Relaxed structures: I-4 ZnAl2Te4(100) on I-42d AgGaS2(101)

1 cell of ZnAl2Te4(100) on 2 of AgGaS2(101), with [010] along [010]; the film is strained by −0.3% and −4.5% in the plane and +2.4% along its normal. The learned potential PET-MAD placed the film on the substrate, for up to three pairs of terminations. DFT then relaxed up to 6 Å on each side of the interface, with the rest of the substrate held and the rest of the film rigid, and the same atoms of each slab alone.

The interface (20 Ag, 12 Al, 20 Ga, 40 S, 24 Te and 6 Zn atoms), relaxed in r2SCAN+rVV10:
122
Lattice="5.7346 0 0 0 11.8003 0 0 0 57.6" pbc="T T F"
S 0.87 5.686 7.043
S 3.737 11.586 7.043
Ag 2.686 4.28 7.503
Ag 5.554 10.181 7.503
Ag 5.454 1.109 8.287
Ag 2.586 7.009 8.287
S 4.417 3.369 8.817
S 1.55 9.27 8.817
Ga 0.081 5.209 9.081
Ga 2.948 11.109 9.081
S 1.679 1.091 9.808
S 4.546 6.991 9.808
Ga 2.863 2.936 10.461
Ga 5.731 8.836 10.461
S 1.426 4.65 10.877
S 4.293 10.55 10.877
Ag 0.019 0.664 11.682
Ag 2.886 6.564 11.682
S 4.084 2.476 12.325
S 1.216 8.376 12.325
Ag 0 4.3 12.951
Ag 2.867 10.2 12.951
S 1.434 0.329 13.768
S 4.301 6.229 13.768
Ga 2.867 2.046 14.204
Ga 0 7.947 14.204
S 1.651 3.87 14.831
S 4.518 9.77 14.831
Ga 2.867 5.693 15.457
Ga 0 11.593 15.457
S 4.301 1.511 15.894
S 1.434 7.411 15.894
Ag 0 3.44 16.71
Ag 2.867 9.34 16.71
S 4.084 5.263 17.337
S 1.216 11.163 17.337
Ag 2.867 1.186 17.963
Ag 0 7.087 17.963
S 1.434 3.115 18.779
S 4.301 9.015 18.779
Ga 2.867 4.833 19.216
Ga 0 10.733 19.216
S 4.518 0.756 19.843
S 1.651 6.657 19.843
Ga 0 2.58 20.469
Ga 2.867 8.48 20.469
S 4.301 4.298 20.906
S 1.434 10.198 20.906
Ag 2.867 0.326 21.722
Ag 0 6.227 21.722
S 1.216 2.15 22.349
S 4.084 8.05 22.349
Ag 2.867 3.973 22.975
Ag 0 9.873 22.975
S 4.301 0.002 23.791
S 1.434 5.902 23.791
Ga 0 1.72 24.228
Ga 2.867 7.62 24.228
S 4.518 3.543 24.855
S 1.651 9.443 24.855
Ga 0 5.367 25.481
Ga 2.867 11.267 25.481
S 4.276 7.076 25.924
S 1.344 1.076 25.976
Ag 2.698 3.081 26.571
Ag 5.634 9.081 26.632
S 1.309 5.033 27.244
S 4.027 10.845 27.523
Ag 2.773 6.98 28.027
Ag 0.305 0.61 28.351
S 4.454 2.63 28.375
S 1.248 8.828 28.828
Ga 5.733 4.434 28.984
Ga 2.815 10.38 29.435
S 4.395 6.125 29.752
Ga 3.029 2.382 30.081
S 1.869 0.409 30.331
Ga 5.622 7.884 30.407
S 1.539 3.933 30.521
S 4.175 9.494 31.344
Te 1.577 6.73 32.002
Te 4.682 2.962 32.217
Al 3.034 8.523 33.157
Al 5.591 5.2 33.319
Zn 2.94 2.559 33.985
Te 4.139 6.809 34.836
Te 1.374 9.857 34.751
Te 4.348 0.606 34.998
Te 1.332 4.039 35.23
Zn 0.034 8.185 36.417
Al 5.681 2.249 36.545
Al 2.802 11.07 36.569
Te 4.172 3.827 37.978
Te 1.506 6.595 37.997
Te 1.287 0.695 38.129
Te 4.362 9.727 38.149
Zn 2.83 2.247 39.599
Al 5.701 5.208 39.602
Al 2.833 8.172 39.598
Te 4.373 0.694 41.073
Te 1.304 9.727 41.054
Te 1.495 3.827 41.225
Te 4.154 6.595 41.205
Al 5.7 2.272 42.674
Zn 5.697 8.147 42.675
Al 2.834 11.108 42.677
Te 4.172 3.827 44.13
Te 1.506 6.595 44.148
Te 1.287 0.695 44.281
Te 4.362 9.727 44.301
Zn 2.839 2.264 45.75
Al 5.696 5.215 45.743
Al 2.824 8.167 45.753
Te 4.277 0.592 47.181
Te 1.378 9.824 47.166
Te 1.506 3.872 47.417
Te 4.154 6.582 47.373
Al 0.363 1.818 48.46
Zn 5.307 8.624 48.54
Al 2.861 11.046 49.053
Te 1.468 0.901 50.504
Te 4.193 9.527 50.583

The strained slab of I-4 ZnAl2Te4(100) alone (12 Al, 24 Te and 6 Zn atoms), relaxed in r2SCAN+rVV10:
42
Lattice="5.7346 0 0 0 11.8003 0 0 0 32" pbc="T T F"
Te 4.357 3.592 6.547
Te 1.324 6.806 6.634
Al 5.668 5.137 8.069
Zn 3.196 2.732 8.582
Al 2.443 7.71 8.669
Te 1.296 9.772 9.72
Te 4.372 0.688 9.757
Te 4.263 6.497 9.949
Te 1.407 3.933 9.97
Al 5.711 2.268 11.375
Zn 5.692 8.168 11.388
Al 2.841 11.12 11.393
Te 4.175 3.828 12.839
Te 1.509 6.596 12.857
Te 1.29 0.696 12.99
Te 4.365 9.728 13.01
Zn 2.833 2.248 14.46
Al 5.705 5.209 14.462
Al 2.836 8.173 14.459
Te 4.376 0.695 15.933
Te 1.308 9.728 15.915
Te 1.498 3.828 16.086
Te 4.158 6.596 16.066
Al 5.703 2.273 17.535
Zn 5.701 8.148 17.536
Al 2.837 11.109 17.538
Te 4.175 3.828 18.991
Te 1.509 6.596 19.009
Te 1.29 0.696 19.141
Te 4.365 9.728 19.161
Zn 2.843 2.265 20.61
Al 5.699 5.216 20.604
Al 2.828 8.168 20.614
Te 4.28 0.593 22.042
Te 1.382 9.825 22.027
Te 4.157 6.583 22.233
Te 1.51 3.873 22.277
Al 0.366 1.819 23.32
Zn 5.311 8.626 23.401
Al 2.864 11.047 23.914
Te 1.471 0.902 25.364
Te 4.196 9.528 25.443

The interface (20 Ag, 12 Al, 20 Ga, 40 S, 24 Te and 6 Zn atoms), relaxed in r2SCAN+rVV10:
122
Lattice="5.7346 0 0 0 11.8003 0 0 0 57.6" pbc="T T F"
S 4.384 3.413 6.66
S 1.516 9.313 6.66
S 1.589 1.16 7.455
S 4.456 7.06 7.455
Ga 5.394 5.062 7.671
Ga 2.527 10.963 7.671
Ga 2.873 2.864 8.225
Ga 0.005 8.764 8.225
S 1.555 4.713 8.786
S 4.422 10.613 8.786
Ag 0.126 0.816 9.495
Ag 2.994 6.716 9.495
S 4.058 2.475 10.165
S 1.191 8.375 10.165
Ag 5.728 4.291 10.758
Ag 2.861 10.191 10.758
S 1.434 0.329 11.613
S 4.301 6.229 11.613
Ga 2.867 2.046 12.049
Ga 0 7.947 12.049
S 1.651 3.87 12.676
S 4.518 9.77 12.676
Ga 2.867 5.693 13.302
Ga 0 11.593 13.302
S 4.301 1.511 13.739
S 1.434 7.411 13.739
Ag 0 3.44 14.555
Ag 2.867 9.34 14.555
S 4.084 5.263 15.182
S 1.216 11.163 15.182
Ag 2.867 1.186 15.808
Ag 0 7.087 15.808
S 1.434 3.115 16.624
S 4.301 9.015 16.624
Ga 2.867 4.833 17.061
Ga 0 10.733 17.061
S 4.518 0.756 17.688
S 1.651 6.657 17.688
Ga 0 2.58 18.314
Ga 2.867 8.48 18.314
S 4.301 4.298 18.751
S 1.434 10.198 18.751
Ag 2.867 0.326 19.567
Ag 0 6.227 19.567
S 1.216 2.15 20.194
S 4.084 8.05 20.194
Ag 2.867 3.973 20.82
Ag 0 9.873 20.82
S 4.301 0.002 21.636
S 1.434 5.902 21.636
Ga 0 1.72 22.073
Ga 2.867 7.62 22.073
S 4.518 3.543 22.699
S 1.651 9.443 22.699
Ga 0 5.367 23.326
Ga 2.867 11.267 23.326
S 1.434 1.184 23.763
S 4.301 7.085 23.763
Ag 2.867 3.113 24.579
Ag 0 9.014 24.579
S 1.216 4.937 25.205
S 4.084 10.837 25.205
Ag 5.695 0.877 25.816
Ag 2.907 6.748 25.862
S 4.322 2.844 26.596
S 1.411 8.645 26.718
Ga 5.731 4.544 27.093
Ga 2.882 10.349 27.078
S 1.74 0.457 27.568
S 4.49 6.325 27.825
Ga 2.95 2.274 28.319
Ga 0.045 8.1 28.507
S 1.485 4.014 28.738
S 4.399 9.944 28.77
Ag 5.618 0.436 29.083
Ag 2.637 6.135 29.585
Ag 2.709 8.971 30.099
S 3.873 1.668 30.217
Ag 0.054 3.232 30.601
S 0.833 7.646 30.583
Te 4.009 4.981 32.036
Te 1.443 1.484 32.287
Al 2.598 3.357 33.581
Al 5.114 6.141 33.989
Zn 5.678 1.006 34.233
Te 3.869 8.067 35.188
Te 1.13 4.844 35.3
Te 1.198 10.733 35.289
Te 3.985 2.28 35.612
Al 2.538 0.525 36.889
Zn 2.549 6.438 36.871
Al 5.412 9.374 36.905
Te 1.016 2.094 38.347
Te 4.085 4.862 38.365
Te 1.206 7.995 38.518
Te 3.866 10.762 38.498
Zn 5.409 0.514 39.968
Al 2.546 3.475 39.97
Al 5.412 6.44 39.967
Te 3.883 7.995 41.423
Te 1.217 10.762 41.441
Te 4.074 2.094 41.594
Te 0.999 4.862 41.573
Al 2.544 0.54 43.042
Zn 2.542 6.414 43.043
Al 5.413 9.375 43.046
Te 1.016 2.094 44.498
Te 4.085 4.862 44.517
Te 3.866 10.762 44.649
Te 1.206 7.995 44.669
Zn 5.418 0.531 46.118
Al 2.54 3.483 46.111
Al 5.403 6.434 46.122
Te 3.957 8.092 47.535
Te 1.121 10.66 47.55
Te 0.998 4.85 47.741
Te 4.086 2.139 47.785
Al 2.942 0.086 48.828
Zn 2.152 6.892 48.908
Al 5.439 9.313 49.422
Te 4.047 10.969 50.872
Te 1.037 7.794 50.951
